Relaxed point defects in AgHg2BS4 (Pmn21)

Each is one defect in a periodic cell, named by the atoms that it adds and removes. Nearby atoms may have rearranged, and its site needn't be the most stable one. Unless it was free, the lattice is the bulk crystal's, which may come from another functional.

Co in place of one B atom (Ag8B7CoHg16S32, charge +4, atomic moments summing to 1.7 μB), relaxed in r2SCAN:
64
Lattice="7.7957 6.6207 -6.4556 7.7957 -6.6207 -6.4556 -7.7957 6.6207 -6.4556" pbc="T T T"
S 7.799 5.358 -18.058
B 7.796 5.456 -16.123
S 6.156 4.637 -15.533
S 9.436 4.635 -15.535
S 3.853 7.863 -14.85
Hg 2.05 4.621 -13.198
Hg 1.936 11.278 -13.143
B 3.906 1.235 -12.96
B 11.685 1.236 -12.96
Hg 5.757 4.691 -13.037
Hg 9.829 4.695 -13.041
Ag 0 0.898 -12.902
Ag 7.798 1.115 -12.889
Ag -0.002 7.639 -12.907
B 3.843 7.855 -12.91
S 2.265 2.119 -12.409
S 5.51 2.134 -12.384
S 10.082 2.135 -12.385
S 2.226 8.747 -12.338
S 3.848 -0.54 -12.211
S 11.74 -0.541 -12.214
S 3.819 6.082 -12.149
S 7.796 -1.191 -11.685
S -0.002 5.442 -11.713
S 7.795 5.34 -11.643
Hg -1.993 1.903 -9.93
Hg 1.991 1.897 -9.933
Hg 5.929 1.907 -9.925
Hg 9.666 1.907 -9.924
B 7.797 -1.263 -9.752
Hg -1.979 8.857 -9.839
Hg 1.976 8.854 -9.836
Ag 3.974 -0.925 -9.695
Ag 11.622 -0.928 -9.698
B 7.796 5.37 -9.709
Co -0.003 5.399 -9.627
Ag -3.947 5.566 -9.614
Ag 3.951 5.563 -9.612
S 6.174 -2.167 -9.192
S 9.42 -2.164 -9.192
S 6.187 4.45 -9.146
S 9.408 4.45 -9.149
S 7.796 0.499 -8.955
S 0 0.642 -8.986
S -1.79 4.452 -9.038
S 1.788 4.453 -9.048
S -0.003 7.372 -8.921
S 3.943 1.25 -8.398
S -3.857 7.809 -8.447
S 3.857 7.808 -8.448
Hg 5.744 -1.997 -6.744
Hg 5.866 4.663 -6.684
Ag 0.003 0.909 -6.461
B 3.95 1.234 -6.459
Hg -2.082 4.512 -6.428
Hg 2.08 4.514 -6.444
S 5.53 -4.501 -5.953
S -2.281 2.042 -5.902
S 2.282 2.044 -5.902
S 5.568 2.127 -5.885
S 3.971 -0.539 -5.695
Hg -1.91 1.892 -3.418
Hg 1.912 1.891 -3.419
S 0.001 0.516 -2.498

Co in place of one B atom (Ag8B7CoHg16S32, charge -2, atomic moments summing to 1.9 μB), loosely relaxed in r2SCAN:
64
Lattice="7.7957 6.6207 -6.4556 7.7957 -6.6207 -6.4556 -7.7957 6.6207 -6.4556" pbc="T T T"
B 7.793 5.418 -16.14
Ag 3.9 5.533 -16.121
S 6.193 4.51 -15.581
S 9.398 4.515 -15.58
S 3.873 7.741 -14.845
Hg 1.778 4.615 -13.228
Hg 5.719 4.785 -13.144
Hg 9.871 4.785 -13.143
Hg 2.065 11.391 -13.106
Ag -0.001 0.912 -12.863
B 3.864 1.292 -12.897
B 11.724 1.292 -12.899
B 3.886 7.828 -12.913
Ag 7.793 1.231 -12.824
S 2.319 8.82 -12.379
S 2.224 2.116 -12.348
S 5.453 2.231 -12.301
S 10.136 2.231 -12.305
S 3.934 -0.487 -12.168
S 11.655 -0.485 -12.164
S 3.792 6.064 -12.175
S 7.795 -1.139 -11.731
S 0.004 5.464 -11.719
S 7.795 5.2 -11.606
S -0.002 11.895 -11.627
Hg -1.719 8.529 -9.987
Hg 1.722 8.537 -9.978
Hg 5.843 1.933 -9.851
Hg 9.743 1.933 -9.854
B 7.795 -1.28 -9.8
Hg -1.956 2.069 -9.826
Hg 1.944 2.061 -9.82
Ag 3.897 -1.087 -9.671
B 7.797 5.328 -9.663
Ag 4.104 5.848 -9.678
Co 0.016 5.131 -9.491
S 6.18 -2.199 -9.266
S 9.412 -2.201 -9.267
S 2.087 4.449 -9.053
S -2.064 4.459 -9.062
S 6.189 4.464 -9.09
S 9.408 4.467 -9.093
S 7.795 0.497 -9.009
S -0.006 0.595 -9.018
S 0.001 7.257 -8.801
S 3.919 1.116 -8.39
S -3.824 8.031 -8.369
S 3.824 8.023 -8.373
Hg 6.018 -1.996 -6.77
Hg -1.978 4.558 -6.615
Hg 1.975 4.558 -6.608
Hg 5.725 4.773 -6.65
Ag -0.002 0.771 -6.481
Ag 7.795 1.077 -6.47
B 3.905 1.206 -6.459
S 5.569 -4.502 -5.897
S -2.242 2.024 -5.902
S 2.239 2.022 -5.902
S 5.473 2.202 -5.928
S 4.002 -0.557 -5.718
Hg -1.968 1.82 -3.421
Hg 1.97 1.812 -3.421
Ag 3.704 -0.771 -3.217
S -0.001 0.492 -2.496

Co in place of one B atom (Ag8B7CoHg16S32, charge -4), loosely relaxed in r2SCAN:
64
Lattice="7.7957 6.6207 -6.4556 7.7957 -6.6207 -6.4556 -7.7957 6.6207 -6.4556" pbc="T T T"
B 7.801 5.22 -16.211
Ag 3.916 5.485 -16.127
S 9.392 4.29 -15.695
S 6.208 4.289 -15.64
S 4.007 7.79 -14.954
Hg 9.931 4.684 -13.312
Hg 5.773 4.959 -13.3
Hg 2.078 11.437 -13.22
B 3.931 7.931 -13.015
Ag 6.983 1.125 -12.865
B 3.696 1.303 -12.894
B 11.815 1.273 -12.866
Hg 1.834 4.496 -12.881
S 2.383 8.913 -12.504
S 1.994 1.975 -12.397
S 10.277 2.246 -12.277
S 3.887 -0.468 -12.165
S 11.727 -0.509 -12.155
S 5.103 2.417 -12.155
S 3.864 6.171 -12.234
S -0.069 5.748 -11.866
S 7.842 5.195 -11.726
S -0.021 11.705 -11.694
S 7.831 -1.284 -11.412
Hg 1.627 7.995 -10.217
Hg 9.737 1.812 -9.915
Hg 5.836 1.793 -9.823
Hg 1.497 2.124 -9.758
Hg -1.893 2.381 -9.773
B 7.826 5.366 -9.786
Ag 4.12 5.789 -9.651
Co 0.176 5.975 -9.697
B 7.727 -1.298 -9.56
Ag 3.79 -1.004 -9.642
S 1.883 4.553 -9.602
Hg -1.291 8.117 -9.614
S 6.235 4.451 -9.205
S 9.432 4.476 -9.206
S -1.648 4.767 -9.118
S 6.085 -2.126 -9.026
S 9.393 -2.131 -8.988
S -0.122 0.394 -9.043
S 7.792 0.555 -8.881
S 3.748 1.276 -8.452
S -3.822 8.024 -8.357
S 3.844 7.996 -8.352
S 0.781 6.651 -7.728
Hg 1.984 4.565 -6.84
Hg 5.645 4.638 -6.773
Ag 7.704 -5.986 -6.599
Hg -1.794 4.778 -6.616
Hg 5.861 -2.084 -6.494
Ag -0.036 0.844 -6.494
B 3.847 1.308 -6.528
Ag 7.633 1.459 -6.478
S 2.156 2.149 -5.96
S -2.219 2.157 -5.958
S 5.7 -4.582 -5.869
S 5.317 2.265 -5.803
S 3.855 -0.463 -5.746
Hg -2.066 1.957 -3.439
Hg 2.053 2.042 -3.418
Ag 3.811 -0.844 -3.187
S 0.019 0.545 -2.681

Co in place of one B atom (Ag8B7CoHg16S32, charge -3, atomic moments summing to 1 μB), loosely relaxed in r2SCAN:
64
Lattice="7.7957 6.6207 -6.4556 7.7957 -6.6207 -6.4556 -7.7957 6.6207 -6.4556" pbc="T T T"
B 7.761 5.296 -16.19
Ag 3.979 5.537 -16.053
S 6.227 4.288 -15.652
S 9.406 4.455 -15.628
S 3.903 7.817 -14.83
Hg 5.718 4.883 -13.317
Hg 9.848 4.648 -13.172
Hg 2.046 11.31 -13.155
Hg 1.84 4.5 -13.107
B 3.696 1.286 -12.906
B 11.869 1.317 -12.87
B 3.848 7.84 -12.89
Ag 7.025 1.097 -12.749
S 2.008 2.008 -12.415
S 10.284 2.222 -12.292
S 2.251 8.769 -12.316
S 3.878 -0.508 -12.211
S 5.098 2.389 -12.158
S 3.83 6.062 -12.176
S 11.799 -0.453 -12.099
S 0 5.568 -11.843
S 7.788 5.189 -11.687
S -0.014 11.792 -11.674
S 7.813 -1.18 -11.641
Hg 9.746 1.858 -9.917
Hg -1.415 7.97 -9.9
Hg 1.656 8.451 -9.869
Hg 5.825 1.903 -9.779
Hg 1.654 2.046 -9.846
Hg -1.932 2.293 -9.758
B 7.776 -1.258 -9.734
Ag 3.867 -1.034 -9.708
B 7.826 5.341 -9.746
Co 0.118 5.917 -9.662
Ag 3.991 5.729 -9.618
S 1.781 4.474 -9.29
S 6.155 -2.133 -9.181
S 9.418 -2.137 -9.184
S 9.433 4.45 -9.164
S 6.202 4.484 -9.17
S -1.769 4.697 -9.085
S -0.135 0.468 -9.031
S 7.797 0.545 -8.985
S 3.763 1.2 -8.476
S 3.984 7.979 -8.353
S -3.809 8.066 -8.356
S 0.81 7.052 -7.957
Hg 2.131 4.832 -6.798
Hg 5.707 4.642 -6.722
Ag 7.673 -5.912 -6.571
Hg 5.85 -1.965 -6.647
B 3.809 1.286 -6.551
Hg -1.909 4.583 -6.624
Ag -0.008 0.819 -6.489
Ag 7.601 1.236 -6.501
S 2.157 2.159 -6.002
S 5.707 -4.484 -5.859
S -2.285 2.066 -5.881
S 5.329 2.239 -5.9
S 3.873 -0.485 -5.763
Hg 2.138 1.939 -3.519
Hg -1.881 1.914 -3.393
Ag 3.777 -0.802 -3.198
S 0.097 0.508 -2.623

Co in place of one B atom (Ag8B7CoHg16S32, charge -1, atomic moments summing to 2.7 μB), loosely relaxed in r2SCAN:
64
Lattice="7.7957 6.6207 -6.4556 7.7957 -6.6207 -6.4556 -7.7957 6.6207 -6.4556" pbc="T T T"
B 7.795 5.424 -16.128
Ag 3.88 5.609 -16.117
S 6.174 4.56 -15.552
S 9.417 4.561 -15.552
S 3.863 7.807 -14.839
Hg 1.909 4.599 -13.24
Hg 5.736 4.755 -13.095
Hg 9.855 4.753 -13.096
Hg 2.043 11.368 -13.116
Ag 0.001 0.894 -12.858
B 3.881 1.273 -12.914
B 11.709 1.273 -12.914
B 3.869 7.837 -12.903
Ag 7.796 1.14 -12.771
S 2.24 2.108 -12.367
S 2.29 8.809 -12.366
S 5.471 2.201 -12.325
S 10.12 2.201 -12.325
S 3.921 -0.5 -12.164
S 11.671 -0.499 -12.162
S 3.797 6.063 -12.172
S 0.001 5.431 -11.884
S 7.797 -1.205 -11.714
S 7.796 5.255 -11.61
S 0.001 11.896 -11.613
Hg 5.878 1.922 -9.88
Hg 9.714 1.917 -9.88
Hg -1.967 2.002 -9.862
Hg 1.969 2 -9.86
Hg -1.833 8.669 -9.922
Hg 1.835 8.668 -9.919
B 7.796 -1.29 -9.78
Ag 3.917 -1.012 -9.663
B 7.795 5.335 -9.667
Ag 4.026 5.701 -9.654
Co -0.001 5.36 -9.643
S 6.168 -2.194 -9.256
S 9.424 -2.195 -9.256
S -1.936 4.406 -9.052
S 1.935 4.404 -9.053
S 6.188 4.454 -9.101
S 9.402 4.453 -9.102
S 7.795 0.482 -9
S -0.001 0.6 -9.004
S 0 7.433 -8.797
S 3.935 1.184 -8.384
S -3.85 7.935 -8.398
S 3.851 7.933 -8.398
Hg 5.885 -2.018 -6.784
Hg 5.755 4.75 -6.659
Hg -2.011 4.551 -6.587
Hg 2.016 4.55 -6.588
Ag -0.001 0.836 -6.473
Ag 7.795 1.112 -6.49
B 3.924 1.216 -6.448
S 5.556 -4.512 -5.913
S -2.267 2.033 -5.885
S 2.265 2.033 -5.886
S 5.503 2.189 -5.911
S 3.997 -0.558 -5.715
Hg -1.944 1.834 -3.414
Hg 1.945 1.832 -3.414
Ag 3.769 -0.918 -3.197
S 0 0.491 -2.483

Co in place of one B atom (Ag8B7CoHg16S32, charge +1, atomic moments summing to 1 μB), relaxed in r2SCAN:
64
Lattice="7.7957 6.6207 -6.4556 7.7957 -6.6207 -6.4556 -7.7957 6.6207 -6.4556" pbc="T T T"
S 7.796 5.334 -18.065
B 7.795 5.423 -16.129
Ag 3.873 5.669 -16.105
S 6.167 4.578 -15.542
S 9.425 4.579 -15.542
S 3.863 7.88 -14.842
Hg 2.022 4.639 -13.256
Hg 5.761 4.709 -13.06
Hg 9.83 4.705 -13.061
Hg 1.997 11.316 -13.103
Ag 0.001 0.931 -12.875
B 3.897 1.259 -12.924
B 11.695 1.26 -12.924
B 3.86 7.855 -12.898
Ag 7.795 1.08 -12.79
S 2.26 2.131 -12.385
S 5.501 2.166 -12.347
S 10.091 2.166 -12.348
S 2.253 8.769 -12.337
S 3.894 -0.515 -12.174
S 11.698 -0.514 -12.173
S 3.824 6.077 -12.158
S -0.002 5.369 -11.879
S 7.796 5.313 -11.617
Hg -1.973 1.925 -9.913
Hg 1.975 1.926 -9.91
Hg 5.911 1.918 -9.894
Hg 9.683 1.915 -9.895
Hg -1.893 8.733 -9.851
B 7.796 -1.292 -9.771
Hg 1.894 8.734 -9.849
Ag 3.924 -0.951 -9.652
Co -0.001 5.398 -9.736
B 7.795 5.357 -9.68
Ag 3.975 5.625 -9.624
S 6.162 -2.185 -9.245
S 9.429 -2.186 -9.243
S -1.796 4.44 -9.072
S 1.794 4.442 -9.071
S 6.183 4.452 -9.109
S 9.408 4.452 -9.11
S 7.796 0.472 -8.986
S 0 0.609 -8.985
S 0 7.333 -8.83
S 3.934 1.259 -8.386
S -3.863 7.873 -8.415
S 3.864 7.873 -8.416
Hg 5.771 -1.98 -6.803
Hg -2.049 4.569 -6.563
Hg 2.055 4.568 -6.563
Hg 5.801 4.698 -6.646
Ag 0 0.891 -6.462
Ag 7.793 1.059 -6.478
B 3.932 1.234 -6.442
S 5.536 -4.49 -5.931
S -2.281 2.065 -5.891
S 2.278 2.065 -5.89
S 5.539 2.15 -5.881
S 3.968 -0.545 -5.703
S 0.002 5.379 -5.249
Hg -1.917 1.869 -3.422
Hg 1.918 1.867 -3.421
Ag 3.821 -0.997 -3.168
S 0 0.505 -2.483

Co in place of one B atom (Ag8B7CoHg16S32, charge +3, atomic moments summing to 2.6 μB), relaxed in r2SCAN:
64
Lattice="7.7957 6.6207 -6.4556 7.7957 -6.6207 -6.4556 -7.7957 6.6207 -6.4556" pbc="T T T"
S 7.796 5.34 -18.062
B 7.796 5.448 -16.129
S 6.158 4.621 -15.535
S 9.435 4.621 -15.537
S 3.849 7.888 -14.839
Hg 2.049 4.63 -13.244
Hg 5.758 4.723 -13.052
Hg 9.832 4.723 -13.056
Hg 1.968 11.321 -13.124
Ag 0 0.91 -12.886
Ag 7.795 1.109 -12.865
B 3.909 1.253 -12.94
B 11.682 1.254 -12.94
Ag -0.002 7.681 -12.898
B 3.842 7.86 -12.896
S 2.262 2.132 -12.403
S 5.504 2.165 -12.367
S 10.087 2.165 -12.368
S 2.232 8.764 -12.327
S 3.878 -0.522 -12.19
S 11.714 -0.521 -12.189
S 3.811 6.081 -12.149
S -0.002 5.398 -11.847
S 7.798 -1.193 -11.701
S 7.796 5.317 -11.632
Hg -2 1.907 -9.926
Hg 2 1.906 -9.927
Hg 5.931 1.904 -9.923
Hg 9.663 1.905 -9.923
B 7.796 -1.272 -9.765
Hg -1.945 8.824 -9.831
Hg 1.944 8.822 -9.828
Ag 3.952 -0.903 -9.677
Ag 11.643 -0.909 -9.677
Co -0.002 5.379 -9.71
B 7.796 5.374 -9.699
Ag -3.971 5.592 -9.613
Ag 3.973 5.591 -9.613
S 6.166 -2.174 -9.236
S 9.427 -2.172 -9.234
S 6.193 4.45 -9.123
S 9.401 4.45 -9.123
S 7.797 0.486 -8.967
S 0 0.636 -8.991
S -1.819 4.445 -9.034
S 1.818 4.446 -9.038
S -0.001 7.355 -8.89
S 3.947 1.274 -8.383
S -3.856 7.836 -8.431
S 3.858 7.836 -8.432
Hg 5.744 -1.988 -6.791
Hg 5.829 4.705 -6.67
Ag 0.001 0.886 -6.466
Hg -2.059 4.529 -6.482
Hg 2.064 4.528 -6.489
B 3.95 1.24 -6.44
S 5.533 -4.488 -5.947
S -2.285 2.05 -5.892
S 2.283 2.051 -5.891
S 5.561 2.145 -5.872
S 3.98 -0.54 -5.694
Hg -1.909 1.886 -3.418
Hg 1.911 1.884 -3.416
S 0 0.514 -2.489

Ge in place of one S atom (Ag8B8GeHg16S31, charge -2), loosely relaxed in r2SCAN:
64
Lattice="7.7957 6.6207 -6.4556 7.7957 -6.6207 -6.4556 -7.7957 6.6207 -6.4556" pbc="T T T"
B 7.749 5.252 -16.142
S 9.316 4.294 -15.594
S 6.05 4.497 -15.613
S 3.888 8.065 -14.892
Hg 9.819 4.73 -13.207
Hg 5.822 4.607 -13.106
Hg 2.007 11.3 -13.09
B 3.903 1.218 -12.956
Ag 0.062 7.749 -12.951
B 3.935 7.891 -12.973
Ag 7.857 0.848 -12.884
Ag 0.04 0.896 -12.858
B 11.757 1.269 -12.843
Hg 1.966 4.448 -12.811
S 5.553 2.081 -12.36
S 2.3 1.999 -12.308
S 10.116 2.157 -12.343
S 3.946 6.105 -12.299
S 2.334 8.751 -12.298
S 3.95 -0.573 -12.21
S 11.71 -0.482 -12.105
S -0.126 5.518 -11.726
S 7.913 -1.358 -11.558
S 7.821 5.299 -11.623
S -0.035 11.862 -11.635
Hg -1.924 8.695 -9.979
Hg 9.585 1.806 -9.941
Hg 5.586 1.959 -9.855
Hg 2.021 8.216 -9.862
Hg -1.767 1.909 -9.812
B -0.134 5.478 -9.782
Ag 3.761 -1.095 -9.684
B 7.835 5.343 -9.672
Ag 4.044 5.853 -9.681
B 7.728 -1.253 -9.645
Ag 11.547 -0.841 -9.592
Hg 1.548 2.292 -9.544
Ge 1.791 4.764 -9.443
S 6.123 -2.181 -9.178
S -1.678 4.516 -9.164
S 9.399 4.395 -9.098
S 6.186 4.505 -9.137
S 9.369 -2.066 -8.955
S 7.658 0.55 -8.974
S -0.126 7.23 -8.996
S -0.003 0.357 -8.88
S 3.769 1.104 -8.383
S -3.839 7.791 -8.435
S 4.045 8.116 -8.33
Hg 2 4.727 -6.949
Hg 5.763 -2.02 -6.72
Hg -1.796 4.774 -6.674
Hg 5.686 4.762 -6.707
B 3.891 1.203 -6.455
Ag 0.092 0.971 -6.353
S 5.505 2.149 -5.987
S -2.234 2.161 -5.963
S 5.597 -4.481 -5.828
S 2.309 2.128 -5.848
S 3.897 -0.573 -5.698
Hg -1.723 1.832 -3.555
Hg 2.057 2.165 -3.358
Ag 3.808 -1.079 -3.198
S 0.108 0.509 -2.493

Ge in place of one S atom (Ag8B8GeHg16S31), loosely relaxed in r2SCAN:
64
Lattice="7.7957 6.6207 -6.4556 7.7957 -6.6207 -6.4556 -7.7957 6.6207 -6.4556" pbc="T T T"
S 7.794 5.301 -18.065
B 7.802 5.335 -16.109
Ag 3.81 5.846 -15.988
S 6.101 4.578 -15.562
S 9.375 4.394 -15.541
S 3.926 8.15 -14.836
Hg 5.827 4.595 -13.058
Hg 9.734 4.648 -13.083
Hg 1.965 11.249 -13.115
B 3.902 1.224 -12.951
Hg 1.943 4.455 -13.008
Ag 7.774 0.753 -12.902
Ag -0.03 0.921 -12.874
B 11.742 1.291 -12.872
B 3.91 7.89 -12.908
S 5.543 2.076 -12.36
S 10.063 2.1 -12.368
S 2.277 2.007 -12.328
S 3.864 6.067 -12.262
S 2.295 8.756 -12.307
S 3.912 -0.577 -12.233
S 11.808 -0.455 -12.074
S -0.056 5.484 -11.75
S 7.762 5.409 -11.611
Hg -1.808 1.607 -9.964
Hg 9.686 1.71 -9.961
Hg 5.764 1.947 -9.858
B -0.045 5.637 -9.88
Hg 1.929 8.486 -9.851
Hg -1.991 8.804 -9.945
Ag 4.174 5.977 -9.79
B 7.774 -1.274 -9.675
Ag 3.844 -1.215 -9.743
Hg 2.064 2.193 -9.721
B 7.746 5.336 -9.664
S 6.176 -2.186 -9.119
S 9.435 -2.106 -9.066
S 9.272 4.328 -9.097
Ge 1.447 4.509 -9.058
S 6.095 4.484 -9.116
S 7.739 0.514 -8.977
S -1.04 4.261 -8.991
S -0.135 7.305 -9.027
S 0.118 0.472 -8.941
S 3.915 0.976 -8.397
S -3.862 7.864 -8.431
S 3.96 8.01 -8.364
Hg -1.982 4.828 -6.773
Hg 2.131 5.005 -6.756
Hg 5.733 -1.881 -6.694
Hg 5.779 4.62 -6.62
Ag 7.85 1.09 -6.503
B 3.866 1.204 -6.459
Ag 0.03 1.062 -6.427
S 5.516 2.098 -5.958
S 2.307 2.181 -5.956
S 5.534 -4.408 -5.856
S -2.273 2.173 -5.913
S 3.852 -0.559 -5.66
S 0.044 5.178 -5.126
Hg -1.752 1.936 -3.495
Hg 1.936 2.074 -3.491
Ag 3.346 -0.79 -3.231
S 0.05 0.5 -2.471

Ge in place of one S atom (Ag8B8GeHg16S31, charge +2), loosely relaxed in r2SCAN:
64
Lattice="7.7957 6.6207 -6.4556 7.7957 -6.6207 -6.4556 -7.7957 6.6207 -6.4556" pbc="T T T"
S 7.79 5.351 -18.014
B 7.779 5.451 -16.086
S 6.164 4.618 -15.458
S 9.424 4.72 -15.359
S 3.843 7.823 -14.858
Hg 2.252 4.952 -13.284
Hg 1.919 11.176 -13.107
Hg 6.079 4.392 -12.953
Ag 7.807 0.696 -12.875
B 11.568 1.12 -12.851
B 3.892 1.278 -12.895
B 3.956 7.884 -12.923
Ag 0.026 0.961 -12.795
Hg 9.826 4.508 -12.761
Ag 0.026 7.196 -12.77
S 2.334 2.287 -12.403
S 2.243 8.635 -12.363
S 5.588 2.001 -12.289
S 9.939 2.019 -12.286
S 11.519 -0.636 -12.166
S 3.764 -0.502 -12.176
S 4.109 6.098 -12.233
S 7.831 5.541 -11.562
S -0.113 5.012 -11.433
Hg 1.767 1.703 -10.115
Hg -2.085 1.901 -10.008
Hg -2.036 8.952 -9.989
Hg 2.27 9.255 -10.013
Ag 4.778 5.909 -9.854
Hg 5.819 1.759 -9.816
Hg 9.605 1.918 -9.776
B -0.76 5.494 -9.795
B 7.729 -1.327 -9.687
Ag 11.553 -1.035 -9.679
Ag 3.896 -0.751 -9.642
B 7.884 5.332 -9.623
Ge 2.053 5.94 -9.443
S 6.048 -2.167 -9.177
S 9.536 4.494 -9.138
S 9.291 -2.272 -9.047
S 6.393 4.32 -8.995
S -0.089 7.013 -8.978
S 7.757 0.428 -8.885
S -0.101 0.642 -8.917
S -1.879 4.393 -8.93
S 3.787 1.473 -8.364
S 3.582 7.661 -8.385
S -3.761 7.903 -8.385
Hg 2.026 4.301 -7.458
Hg 5.756 -2.026 -6.707
Hg 5.666 4.74 -6.583
Ag 0.048 1.206 -6.396
B 3.92 1.249 -6.436
Hg -1.909 4.969 -6.388
S 5.41 -4.565 -5.996
S 5.621 2.061 -5.959
S -2.301 2.264 -5.953
S 2.362 2.189 -5.818
S 3.944 -0.546 -5.748
S 0.206 5.11 -5.116
Hg -1.631 1.973 -3.57
Hg 2.004 1.809 -3.376
Ag 3.878 -0.903 -3.255
S 0.021 0.506 -2.394

Ge in place of one S atom (Ag8B8GeHg16S31, charge +4), loosely relaxed in r2SCAN:
64
Lattice="7.7957 6.6207 -6.4556 7.7957 -6.6207 -6.4556 -7.7957 6.6207 -6.4556" pbc="T T T"
S 7.836 5.37 -18.033
B 7.757 5.449 -16.093
S 6.157 4.627 -15.423
S 9.41 4.704 -15.372
S 3.902 7.74 -14.884
Hg 2.166 4.918 -13.295
Ag 7.819 0.739 -13.179
Hg 2.021 11.383 -13.229
B 3.952 1.239 -12.952
B 3.896 7.858 -12.955
B 11.62 1.188 -12.859
Hg 5.874 4.482 -12.865
Ag -0.062 1.003 -12.789
Hg 9.723 4.353 -12.785
Ag -0.018 7.211 -12.829
S 2.182 8.667 -12.55
S 2.392 2.239 -12.481
S 5.654 1.985 -12.387
S 3.852 -0.517 -12.154
S 9.946 1.93 -12.205
S 11.997 -0.531 -12.104
S 3.951 6.107 -12.131
S -0.098 4.948 -11.62
S 7.808 5.53 -11.624
Hg 2.057 9.463 -10.336
Hg 1.804 1.597 -10.224
Hg -2.054 1.903 -10.059
B -0.596 5.466 -9.966
Hg 5.786 1.686 -9.895
Hg -2.237 9.058 -9.929
B 7.725 -1.322 -9.74
Hg 9.643 1.866 -9.689
B 7.792 5.319 -9.702
Ag 4.522 6.028 -9.682
Ag 11.515 -1.161 -9.596
Ag 3.853 -0.679 -9.6
S 6.043 -2.176 -9.319
S 0.142 7.042 -9.28
S 6.241 4.339 -9.178
S 9.432 4.459 -9.184
S 9.272 -2.314 -9.107
S -1.734 4.423 -9.052
S -0.091 0.648 -8.979
S 7.729 0.415 -8.921
S 3.76 1.591 -8.362
S -3.733 7.697 -8.436
Ge 1.962 5.998 -8.288
S 3.456 7.8 -8.336
Hg 5.735 -1.903 -6.897
Hg 6.083 4.406 -6.711
Hg -1.942 4.875 -6.568
Ag -0.13 1.125 -6.491
B 3.877 1.186 -6.468
S 5.405 -4.431 -6.027
S -2.371 2.263 -5.986
S 3.879 -0.624 -5.856
S 5.556 1.971 -5.876
Hg 2.541 4.367 -5.915
S 2.231 1.971 -5.769
S 0.131 5.239 -5.205
Hg -1.596 1.928 -3.674
Ag 3.856 -1.1 -3.391
Hg 1.975 1.671 -3.235
S -0.086 0.463 -2.397

Ge in place of one S atom (Ag8B8GeHg16S31, charge -1, atomic moments summing to 0.6 μB), loosely relaxed in r2SCAN:
64
Lattice="7.7957 6.6207 -6.4556 7.7957 -6.6207 -6.4556 -7.7957 6.6207 -6.4556" pbc="T T T"
B 7.781 5.318 -16.124
Ag 3.754 5.796 -15.99
S 9.338 4.343 -15.555
S 6.079 4.574 -15.575
S 3.926 8.071 -14.844
Hg 5.813 4.601 -13.062
Hg 9.785 4.675 -13.124
Hg 2.02 11.275 -13.12
B 3.895 1.217 -12.956
Hg 1.913 4.445 -12.959
Ag 7.812 0.787 -12.908
Ag -0.029 0.934 -12.851
B 3.905 7.875 -12.917
B 11.765 1.297 -12.847
S 5.546 2.08 -12.373
S 2.279 2.006 -12.328
S 10.089 2.119 -12.348
S 3.872 6.062 -12.253
S 2.298 8.748 -12.298
S 3.94 -0.572 -12.216
S 11.821 -0.443 -12.051
S -0.103 5.479 -11.725
S 7.792 5.374 -11.621
S 0.011 11.911 -11.62
Hg 9.663 1.784 -9.922
Hg -1.738 1.856 -9.868
Hg 5.72 2.012 -9.86
Hg -1.997 8.779 -9.923
B -0.174 5.51 -9.8
Hg 1.945 8.354 -9.845
B 7.754 -1.267 -9.68
Ag 3.77 -1.17 -9.721
Hg 1.928 2.235 -9.659
B 7.804 5.354 -9.674
Ag 3.943 5.854 -9.705
S 6.144 -2.176 -9.17
S -1.672 4.497 -9.173
Ge 1.629 4.662 -9.246
S 9.365 4.384 -9.116
S 6.138 4.528 -9.128
S 9.391 -2.113 -9.039
S 7.709 0.53 -8.995
S -0.16 7.255 -9.016
S 0.095 0.453 -8.932
S 3.9 1.025 -8.406
S -3.88 7.803 -8.439
S 4.003 8.04 -8.343
Hg 2.192 4.976 -6.861
Hg 5.722 -1.896 -6.734
Hg -1.847 4.741 -6.684
Hg 5.784 4.675 -6.647
Ag 7.834 1.08 -6.506
B 3.877 1.227 -6.472
Ag 0.072 1.021 -6.411
S 5.515 2.13 -5.957
S -2.263 2.135 -5.909
S 2.31 2.199 -5.947
S 5.565 -4.401 -5.846
S 3.859 -0.534 -5.676
S 0.113 5.203 -5.142
Hg -1.74 1.88 -3.493
Hg 2.004 2.051 -3.478
Ag 3.801 -1.089 -3.165
S 0.094 0.509 -2.476

Ge in place of one S atom (Ag8B8GeHg16S31, charge +1, atomic moments summing to 0.6 μB), relaxed in r2SCAN:
64
Lattice="7.7957 6.6207 -6.4556 7.7957 -6.6207 -6.4556 -7.7957 6.6207 -6.4556" pbc="T T T"
B 7.59 4.881 -16.378
S 6.003 4.366 -15.648
S 9.169 5.141 -15.469
S 4.172 8.021 -14.894
Hg 2.061 11.294 -13.16
Hg 5.861 4.559 -13.052
Hg 2.019 4.486 -13.028
B 3.966 7.875 -12.974
Ag 7.74 0.724 -12.901
B 3.867 1.243 -12.882
B 11.71 1.288 -12.946
Hg 9.734 4.415 -12.901
Ag 0.051 1.073 -12.815
S 2.29 8.727 -12.483
S 5.555 2.062 -12.386
S 10.002 2.015 -12.34
S 3.946 6.077 -12.291
S 11.752 -0.496 -12.25
S 2.306 2.105 -12.171
S 3.883 -0.542 -12.128
S 0.026 5.398 -11.665
S -0.078 11.839 -11.717
S 7.782 5.498 -11.592
Hg -1.334 1.814 -10.077
Hg 1.944 8.258 -10.098
Hg 5.859 2.009 -9.881
Hg -2.15 8.402 -9.931
Hg 9.905 1.843 -9.792
Ag 4.036 5.935 -9.759
B 7.829 -1.253 -9.679
Ag 11.612 -0.79 -9.707
Ag 4.29 -0.713 -9.658
B 7.787 5.344 -9.664
B -0.003 5.456 -9.718
Hg 1.505 2.087 -9.526
S -1.576 4.503 -9.205
S 6.116 4.515 -9.168
S 1.689 4.686 -9.201
S 6.249 -2.162 -9.08
S 9.479 -2.066 -9.089
S 7.814 0.564 -9.065
S 9.391 4.421 -9.139
S -0.06 7.248 -8.997
S 3.787 1.393 -8.427
S -4.026 7.79 -8.367
S 3.872 8.142 -8.421
Ge -0.078 0.333 -8.269
Hg -2.046 4.814 -6.809
Hg 1.952 4.927 -6.754
Hg 5.728 4.515 -6.698
Hg 5.779 -1.838 -6.63
Ag 7.808 0.926 -6.573
B 3.853 1.263 -6.494
Ag 0.068 1.372 -5.964
S 5.497 -4.402 -5.932
S 5.542 2.031 -5.944
S 3.786 -0.535 -5.801
S -2.323 2.268 -5.847
S 2.387 2.318 -5.836
S -0.028 5.131 -5.161
Hg -1.816 1.885 -3.42
Hg 1.835 2.062 -3.373
Ag 3.874 -1.039 -3.273
S 0.024 0.491 -2.401
